Relaxed surfaces of NiGaSi (F-43m)

Miller indices refer to the conventional cell with roughly a = 5.5 Å. A slab's termination, or an adsorbate's site, needn't be the most stable one. Unless it was free, the lattice is the bulk crystal's, which may come from another functional.

A (111) slab (5 Ga, 5 Ni and 5 Si atoms), relaxed in r2SCAN with the first 5 atoms held:
15
Lattice="3.8867 0 0 -1.9434 3.366 0 0 0 28.2607" pbc="T T F"
Si 1.943 1.122 11.75
Ga 0 2.244 13.337
Ni 1.943 1.122 14.13
Si 0 0 14.924
Ga 1.943 1.122 16.51
Ga 1.943 1.122 7.023
Ni 0 0 7.817
Si 0 2.244 8.53
Ga 0 0 10.168
Ni 0 2.244 10.969
Ni 0 0 17.296
Si 0 2.244 18.143
Ga 0 0 19.697
Ni 0 2.244 20.527
Si 1.943 1.122 21.155

A (110) slab (8 Ga, 8 Ni and 8 Si atoms), relaxed in r2SCAN:
24
Lattice="3.8867 0 0 0 5.4967 0 0 0 27.5835" pbc="T T F"
Ga 1.943 1.46 6.919
Ni 0 5.478 7.031
Si 1.943 4.172 7.087
Si 0 1.37 8.896
Ga 0 4.107 8.938
Ni 1.943 2.741 8.975
Ga 1.943 1.342 10.877
Si 1.943 4.123 10.893
Ni 0 5.482 10.886
Si 0 1.358 12.822
Ni 1.943 2.734 12.807
Ga 0 4.11 12.83
Ga 1.943 1.361 14.753
Si 1.943 4.106 14.761
Ni 0 5.483 14.777
Si 0 1.374 16.69
Ni 1.943 2.734 16.698
Ga 0 4.09 16.707
Ga 1.943 1.359 18.645
Ni 0 5.49 18.608
Si 1.943 4.118 18.687
Si 0 1.424 20.496
Ni 1.943 2.729 20.552
Ga 0 4.209 20.664

A (331) slab (10 Ga, 10 Ni and 10 Si atoms), relaxed in r2SCAN with the first 12 atoms held:
30
Lattice="3.8867 0 0 1.9434 8.4709 0 0 0 25.9597" pbc="T T F"
Ga 1.943 2.229 10.773
Ni 3.887 0.892 11.088
Si 3.887 8.025 11.404
Ga 3.887 5.35 12.034
Ni 1.943 4.013 12.349
Si 3.887 2.675 12.665
Ga 0 0 13.295
Ni 3.887 7.133 13.61
Si 1.943 5.796 13.926
Ga 1.943 3.121 14.556
Ni 3.887 1.783 14.871
Si 1.943 0.446 15.187
Ga 1.94 1.299 7.103
Ni 1.94 8.387 7.362
Si 3.884 7.126 7.686
Ga 3.883 4.509 8.119
Ni 1.94 3.155 8.595
Si 3.884 1.822 8.804
Ga 1.941 7.556 9.532
Ni 3.885 6.236 9.868
Si 1.942 4.911 10.119
Ga 3.887 6.259 15.843
Ni 1.944 4.918 16.071
Si 3.887 3.614 16.458
Ga 3.888 0.879 17.091
Ni 3.888 8.015 17.443
Si 1.945 6.705 17.66
Ga 1.946 4.194 18.393
Ni 3.889 2.729 18.574
Si 1.946 1.484 18.751

A (210) slab (20 Ga, 20 Ni and 20 Si atoms), relaxed in r2SCAN:
60
Lattice="5.4967 0 0 0 12.2909 0 0 0 26.2709" pbc="T T F"
Ga 3.512 9.169 7.28
Ga 0.795 3.336 7.482
Si 3.991 4.165 7.683
Si 1.395 10.201 7.751
Ni 4.896 10.966 8.094
Ni 2.697 2.36 8.279
Ni 5.463 8.48 8.313
Ga 3.918 6.554 8.421
Ga 1.209 0.446 8.559
Si 4.084 0.621 8.922
Si 1.359 6.758 8.914
Ni 0.077 4.891 9.367
Ni 2.82 11.018 9.393
Ga 4.191 3.037 10.017
Si 1.458 3.079 10.111
Ga 1.47 9.157 10.101
Si 4.261 9.296 10.085
Ni 2.945 7.354 10.599
Ni 0.123 1.231 10.67
Ga 1.487 5.526 11.209
Si 4.254 5.536 11.223
Si 1.495 11.69 11.246
Ga 4.219 11.679 11.257
Ni 2.871 3.701 11.888
Ni 0.12 9.86 11.934
Ga 1.52 1.821 12.499
Si 4.24 1.855 12.51
Si 1.509 7.979 12.47
Ga 4.27 7.97 12.473
Ni 0.147 6.141 13.081
Ni 2.895 12.288 13.139
Si 1.491 4.282 13.707
Ga 4.267 4.316 13.718
Si 4.256 10.449 13.749
Ga 1.522 10.458 13.748
Ni 0.123 2.435 14.327
Ni 2.868 8.568 14.287
Si 1.506 0.602 14.996
Ga 4.235 0.612 15.01
Ga 1.471 6.749 14.963
Si 4.242 6.737 14.973
Ni 2.87 4.905 15.548
Ni 0.197 11.074 15.622
Si 4.205 3.058 16.103
Si 1.512 9.132 16.136
Ga 4.217 9.271 16.119
Ga 1.442 3.1 16.199
Ni 2.824 1.246 16.85
Ni 0.07 7.411 16.826
Si 1.337 5.517 17.298
Si 4.104 11.668 17.304
Ga 3.955 5.692 17.658
Ga 1.168 11.876 17.799
Ni 5.443 3.778 17.935
Ni 2.713 9.95 17.91
Ni 2.145 7.463 18.126
Si 1.237 1.973 18.531
Si 4.142 8.227 18.468
Ga 3.542 2.801 18.734
Ga 0.76 9.261 18.94
